Relaxed structures: P2/c NiWO4(010) on I-42d SiO2(101)

1 cell of NiWO4(010) on 2 of SiO2(101), with [001] along [010]; the film is strained by −0.1% and −3.6% in the plane and +2.3% along its normal. The learned potential PET-MAD placed the film on the substrate, for up to three pairs of terminations. DFT then relaxed up to 6 Å on each side of the interface, with the rest of the substrate held and the rest of the film rigid, and the same atoms of each slab alone.

The interface (16 Ni, 104 O, 20 Si and 16 W atoms), relaxed in r2SCAN+rVV10:
156
Lattice="4.8856 0 0 0 8.7825 0 0 0 56" pbc="T T F"
O 2.975 2.514 6.581
Si 2.403 2.222 7.973
O 1.163 1.141 8.151
O 3.547 5.538 8.183
Si 4.617 6.591 8.636
O 4.251 8.094 8.671
O 1.742 3.575 8.758
O 1.177 6.148 9.008
Si 4.835 0.843 9.13
O 3.536 1.757 9.119
Si 2.328 4.968 9.148
O 0.502 0.658 10.641
O 2.955 5.136 10.628
Si 0 0.629 12.175
O 1.221 3.969 12.244
Si 2.443 5.02 12.175
O 3.664 8.36 12.244
O 4.359 2.066 12.682
O 1.916 6.458 12.682
O 1.221 0.164 13.12
O 3.664 4.555 13.12
Si 0 3.504 13.19
Si 2.443 7.895 13.19
O 0.527 3.425 14.712
O 2.97 7.816 14.712
Si 0 3.347 16.235
Si 2.443 7.738 16.235
O 3.664 2.295 16.304
O 1.221 6.687 16.304
O 1.916 0.393 16.742
O 4.359 4.784 16.742
Si 2.443 1.831 17.25
O 1.221 2.882 17.18
Si 0 6.222 17.25
O 3.664 7.273 17.18
O 2.97 1.752 18.772
O 0.527 6.143 18.772
Si 2.443 1.673 20.295
Si 0 6.065 20.295
O 1.221 0.622 20.364
O 3.664 5.013 20.364
O 1.916 3.111 20.802
O 4.359 7.502 20.802
O 3.672 1.199 21.245
O 1.22 5.612 21.215
Si 0.008 0.139 21.33
Si 2.437 4.569 21.303
O 2.955 4.685 22.818
O 0.519 8.691 22.856
O 0.899 3.705 24.024
Si 2.271 4.517 24.275
Si 0.012 0.05 24.389
O 4.354 1.529 24.566
O 3.734 7.76 24.742
O 1.903 5.929 25.033
Si 4.774 3.005 25.119
O 3.389 3.831 25.175
O 1.242 8.468 25.425
Si 2.429 7.346 25.578
O 0.635 2.884 26.485
O 2.634 7.383 27.227
O 4.425 5.33 27.514
O 4.26 0.799 27.572
O 2.828 3.199 27.726
Ni 1.127 4.102 27.802
Ni 1.065 8.713 27.802
W 3.577 1.978 28.712
W 3.576 6.322 28.653
O 1.974 5.435 29.032
O 0.175 7.461 29.039
O 1.967 1.018 29.141
O 0.226 3.032 29.199
O 4.375 5.452 30.252
O 2.615 7.473 30.26
O 4.413 1.031 30.394
O 2.649 3.034 30.406
W 1.091 6.495 30.691
W 1.089 2.072 30.775
Ni 3.515 4.253 31.714
Ni 3.504 8.648 31.715
O 1.837 5.325 31.825
O 1.837 0.887 31.926
O 0.301 3.216 31.928
O 0.287 7.575 31.862
O 4.303 0.99 33.273
O 2.716 3.136 33.276
O 4.303 5.381 33.273
O 2.716 7.528 33.276
Ni 1.066 4.257 33.469
Ni 1.066 8.648 33.469
W 3.507 2.06 34.47
W 3.507 6.452 34.47
O 1.932 1.076 34.857
O 0.197 3.049 34.856
O 1.932 5.467 34.857
O 0.197 7.441 34.856
O 4.375 1.076 36.104
O 2.64 3.05 36.104
O 4.375 5.468 36.104
O 2.64 7.441 36.104
W 1.064 2.065 36.489
W 1.064 6.456 36.489
Ni 3.507 4.259 37.491
Ni 3.507 8.65 37.491
O 1.858 0.991 37.685
O 0.27 3.136 37.686
O 1.858 5.382 37.685
O 0.27 7.527 37.686
O 4.303 0.99 39.035
O 2.716 3.136 39.037
O 4.303 5.381 39.035
O 2.716 7.528 39.037
Ni 1.066 4.257 39.23
Ni 1.066 8.648 39.23
W 3.507 2.06 40.232
W 3.507 6.452 40.232
O 1.932 1.076 40.618
O 0.197 3.049 40.617
O 1.932 5.467 40.618
O 0.197 7.441 40.617
O 4.375 1.076 41.865
O 2.64 3.05 41.865
O 4.375 5.468 41.865
O 2.64 7.441 41.865
W 1.064 2.065 42.25
W 1.064 6.456 42.25
Ni 3.507 4.259 43.253
Ni 3.507 8.65 43.253
O 1.858 0.991 43.447
O 0.27 3.136 43.447
O 1.858 5.382 43.447
O 0.27 7.527 43.447
O 4.27 0.93 44.886
O 2.746 3.198 44.886
O 4.27 5.321 44.886
O 2.745 7.588 44.886
Ni 1.064 4.257 45.12
Ni 1.063 8.649 45.12
W 3.504 2.061 46.03
W 3.504 6.452 46.03
O 1.984 1.061 46.491
O 0.14 3.069 46.494
O 1.983 5.452 46.49
O 0.14 7.46 46.495
O 4.444 1.059 47.682
O 2.563 3.073 47.684
O 4.444 5.451 47.682
O 2.563 7.464 47.684
W 1.058 2.071 48.204
W 1.058 6.463 48.204
Ni 3.502 4.264 48.846
Ni 3.502 8.655 48.846
O 1.941 1 49.318
O 0.174 3.134 49.324
O 1.94 5.392 49.318
O 0.175 7.525 49.325

The strained slab of P2/c NiWO4(010) alone (16 Ni, 64 O and 16 W atoms), relaxed in r2SCAN+rVV10:
96
Lattice="4.8856 0 0 0 8.7825 0 0 0 35.84" pbc="T T F"
O 4.383 0.979 7.07
O 2.61 3.155 7.07
O 4.383 5.37 7.07
O 2.61 7.546 7.07
Ni 1.054 4.262 7.425
Ni 1.054 8.653 7.425
W 3.497 2.067 8.17
W 3.497 6.458 8.17
O 1.96 1.042 8.65
O 0.148 3.091 8.65
O 1.96 5.434 8.65
O 0.148 7.482 8.65
O 4.385 1.074 9.861
O 2.608 3.059 9.861
O 4.385 5.465 9.861
O 2.608 7.45 9.861
W 1.054 2.067 10.289
W 1.054 6.458 10.289
Ni 3.497 4.263 11.243
Ni 3.497 8.654 11.243
O 1.823 0.92 11.437
O 0.285 3.214 11.436
O 1.823 5.311 11.437
O 0.285 7.605 11.436
O 4.291 0.995 12.832
O 2.704 3.142 12.834
O 4.291 5.386 12.832
O 2.704 7.533 12.834
Ni 1.054 4.262 13.028
Ni 1.054 8.653 13.028
W 3.495 2.066 14.029
W 3.495 6.457 14.029
O 1.92 1.081 14.416
O 0.185 3.055 14.414
O 1.92 5.472 14.416
O 0.185 7.446 14.414
O 4.363 1.081 15.662
O 2.628 3.055 15.662
O 4.363 5.473 15.662
O 2.628 7.446 15.662
W 1.052 2.07 16.048
W 1.052 6.461 16.048
Ni 3.495 4.264 17.05
Ni 3.495 8.656 17.05
O 1.847 0.996 17.244
O 0.258 3.141 17.244
O 1.847 5.387 17.244
O 0.258 7.532 17.244
O 4.291 0.995 18.593
O 2.704 3.142 18.596
O 4.291 5.386 18.593
O 2.704 7.533 18.596
Ni 1.054 4.262 18.789
Ni 1.054 8.653 18.789
W 3.495 2.066 19.79
W 3.495 6.457 19.79
O 1.92 1.081 20.177
O 0.185 3.055 20.176
O 1.92 5.472 20.177
O 0.185 7.446 20.176
O 4.363 1.081 21.424
O 2.628 3.055 21.424
O 4.363 5.473 21.424
O 2.628 7.446 21.424
W 1.052 2.07 21.809
W 1.052 6.461 21.809
Ni 3.495 4.264 22.811
Ni 3.495 8.656 22.811
O 1.847 0.996 23.005
O 0.258 3.141 23.006
O 1.847 5.387 23.005
O 0.258 7.532 23.006
O 4.258 0.935 24.444
O 2.734 3.203 24.444
O 4.258 5.326 24.444
O 2.733 7.593 24.444
Ni 1.052 4.263 24.678
Ni 1.052 8.654 24.679
W 3.492 2.066 25.589
W 3.492 6.457 25.589
O 1.972 1.066 26.049
O 1.972 5.457 26.049
O 0.128 3.075 26.053
O 0.128 7.465 26.053
O 4.432 1.064 27.241
O 2.551 3.078 27.243
O 4.432 5.456 27.241
O 2.551 7.469 27.243
W 1.046 2.076 27.763
W 1.046 6.468 27.763
Ni 3.49 4.269 28.405
Ni 3.49 8.66 28.405
O 1.929 1.005 28.877
O 0.162 3.139 28.882
O 1.928 5.397 28.877
O 0.163 7.53 28.883

The interface (16 Ni, 104 O, 20 Si and 16 W atoms), relaxed in r2SCAN+rVV10:
156
Lattice="4.8856 0 0 0 8.7825 0 0 0 57.6" pbc="T T F"
O 3.471 1.871 6.846
Si 2.915 1.295 8.136
O 1.541 0.352 8.152
O 3.87 0.234 9.022
Si 0.502 8.669 9.219
O 2.584 2.355 9.4
O 0.559 7.13 9.735
O 0.92 0.89 10.827
Si 2.225 2.09 10.905
O 3.503 5.454 10.913
Si 4.727 6.505 11.065
O 1.783 3.451 11.633
O 4.137 7.806 11.847
O 3.39 1.501 11.857
O 1.043 5.884 11.923
Si 4.64 0.529 12.037
Si 2.345 4.955 11.951
O 0.527 0.708 13.432
O 2.97 5.099 13.432
Si 0 0.629 14.954
O 1.221 3.969 15.024
Si 2.443 5.02 14.954
O 3.664 8.36 15.024
O 4.359 2.066 15.462
O 1.916 6.458 15.462
O 1.221 0.164 15.9
O 3.664 4.555 15.9
Si 0 3.504 15.969
Si 2.443 7.895 15.969
O 0.527 3.425 17.492
O 2.97 7.816 17.492
Si 0 3.347 19.014
Si 2.443 7.738 19.014
O 3.664 2.295 19.084
O 1.221 6.687 19.084
O 1.916 0.393 19.522
O 4.359 4.784 19.522
Si 2.443 1.831 20.029
O 1.221 2.882 19.96
Si 0 6.222 20.029
O 3.664 7.273 19.96
O 2.97 1.752 21.552
O 0.527 6.143 21.552
O 0.851 0.929 22.742
Si 2.276 1.663 22.997
Si 0.29 6.039 23.169
O 2.092 3.143 23.607
O 4.119 4.881 23.612
O 4.682 7.464 23.713
Si 4.803 0.273 23.902
O 3.289 0.817 23.909
O 1.69 5.707 23.892
Si 2.681 4.495 24.261
O 0.682 0.755 25.228
O 2.716 4.274 25.883
O 3.856 2.054 26.61
Si 0.297 1.102 26.764
Si 2.771 3.134 27.039
O 1.382 2.291 27.283
O 0.302 8.557 27.579
O 2.812 3.881 28.535
O 4.361 6.128 28.827
O 2.673 8.3 28.892
Ni 0.966 7.428 28.957
O 4.274 1.783 29.137
Ni 1.044 2.738 29.25
W 3.514 5.098 29.935
W 3.459 0.533 30.086
O 1.924 5.971 30.241
O 0.144 3.977 30.4
O 1.893 1.566 30.536
O 0.134 8.314 30.521
O 2.557 3.945 31.569
O 4.312 5.946 31.568
O 2.586 8.324 31.712
O 4.351 1.553 31.785
W 1.022 4.903 32.012
W 1.01 0.553 32.123
Ni 3.463 7.131 33.042
Ni 3.447 2.762 33.055
O 1.788 6.08 33.133
O 0.248 3.822 33.198
O 1.795 1.703 33.272
O 0.253 8.158 33.263
O 4.255 1.619 34.608
O 2.668 3.864 34.61
O 4.255 6.011 34.608
O 2.668 8.255 34.61
Ni 1.018 2.744 34.804
Ni 1.018 7.135 34.804
W 3.459 0.549 35.805
W 3.459 4.94 35.805
O 1.884 1.533 36.192
O 0.149 3.951 36.19
O 1.884 5.924 36.192
O 0.149 8.342 36.19
O 4.327 1.533 37.438
O 2.592 3.95 37.438
O 4.327 5.924 37.438
O 2.592 8.341 37.438
W 1.016 0.544 37.824
W 1.016 4.936 37.824
Ni 3.459 2.741 38.826
Ni 3.459 7.132 38.826
O 1.81 1.618 39.02
O 0.222 3.864 39.02
O 1.81 6.01 39.02
O 0.222 8.255 39.02
O 4.255 1.619 40.369
O 2.668 3.864 40.372
O 4.255 6.011 40.369
O 2.668 8.255 40.372
Ni 1.018 2.744 40.565
Ni 1.018 7.135 40.565
W 3.459 0.549 41.566
W 3.459 4.94 41.566
O 1.884 1.533 41.953
O 0.149 3.951 41.952
O 1.884 5.924 41.953
O 0.149 8.342 41.952
O 4.327 1.533 43.2
O 2.592 3.95 43.2
O 4.327 5.924 43.2
O 2.592 8.341 43.2
W 1.016 0.544 43.585
W 1.016 4.936 43.585
Ni 3.459 2.741 44.587
Ni 3.459 7.132 44.587
O 1.81 1.618 44.781
O 0.222 3.864 44.782
O 1.81 6.01 44.781
O 0.222 8.255 44.782
O 4.222 1.68 46.221
O 2.698 3.803 46.22
O 4.222 6.07 46.22
O 2.697 8.194 46.22
Ni 1.016 2.743 46.455
Ni 1.016 7.134 46.455
W 3.456 0.548 47.365
W 3.456 4.939 47.365
O 1.935 1.548 47.825
O 0.092 3.931 47.829
O 1.935 5.94 47.825
O 0.092 8.322 47.829
O 4.396 1.55 49.017
O 2.515 3.928 49.019
O 4.396 5.941 49.017
O 2.515 8.319 49.019
W 1.01 0.537 49.539
W 1.01 4.929 49.539
Ni 3.454 2.736 50.181
Ni 3.454 7.128 50.181
O 1.892 1.608 50.653
O 0.126 3.866 50.658
O 1.893 6 50.653
O 0.127 8.258 50.66
